Computed properties of Zr2Ta2NbRu (C2/m)

This crystal was derived from Zr2Nb3Fe (R-3m; itself a constructed crystal) by replacing 66.7% of the Nb by Ta in an ordered pattern, then replacing Fe by Ru.

How was it computed?
The geometry is from r2SCAN (VASP, 450 eV cutoff) under symmetry constraints. Values from PBEsol (VASP) and the machine-learned potential PET-OMat-S follow a separate relaxation.

Computing times, on virtual CPUs of a shared Intel Xeon server
Method | k-points | One run
r2SCAN (VASP) | 8×8×8 | not given
PBEsol (VASP) | 8×8×8 | not given
SCAN (GPAW) | 8×8×8 | 5.7 min on 8 CPUs
v2-sregTM (VASP) | 8×8×8 | not given
PET-OMat-S | n/a | under 1 s on 1 CPU
One run is the wall time to compute the 6-atom cell from scratch, at fixed geometry with those k-points, plus any analysis of its bands, orbitals and charges, which differs between methods.

Optical values are for the mean permittivity over polarisations, from direct transitions, broadened by 0.1 eV or more, and lack excitons, local fields and phonons. They have a k-mesh of their own (14×14×14), which can leave them a few per cent off. Free electrons have Gaussian fillings of 0.2 eV here, and an assumed damping of 0.1 eV. In tests on known metals, the reflectance of orange or red light was typically 5 points off, but up to 30 in coloured ones such as copper and gold. In tests on known crystals, the index and extinction at 193 nm were typically 0.1 off, and at times 0.6.

Where are the atoms?
data_Zr2Ta2NbRu
_symmetry_space_group_name_H-M 'C2/m'
_symmetry_Int_Tables_number 12
_cell_length_a 9.117
_cell_length_b 5.62
_cell_length_c 5.344
_cell_angle_alpha 90
_cell_angle_beta 122.33
_cell_angle_gamma 90
loop_
_atom_site_label
_atom_site_fract_x
_atom_site_fract_y
_atom_site_fract_z
Ru1 0 0 0
Zr1 0.375 0 0.6246
Ta1 0.25 0.25 0
Nb1 0 0 0.5

What is known of its stability?
At 0 K, PET-OMat-S finds no imaginary vibration in a supercell of 48 atoms.

What does the calculation predict?
Formation energy (eV/atom): r2SCAN gives −0.266, PBEsol gives −0.227, PET-OMat-S gives −0.229
Volume per atom (Å³): r2SCAN gives 19.28, PBEsol gives 18.78, PET-OMat-S gives 19.47
Reflectance at 589 nm (%): r2SCAN gives 64.4, PBEsol gives 66.2
Refractive index at 589 nm: r2SCAN gives 4.01, PBEsol gives 3.81
Extinction coefficient at 193 nm: r2SCAN gives 2.72, PBEsol gives 2.73
Bulk modulus (GPa): PET-OMat-S gives 162

It has no band gap in r2SCAN.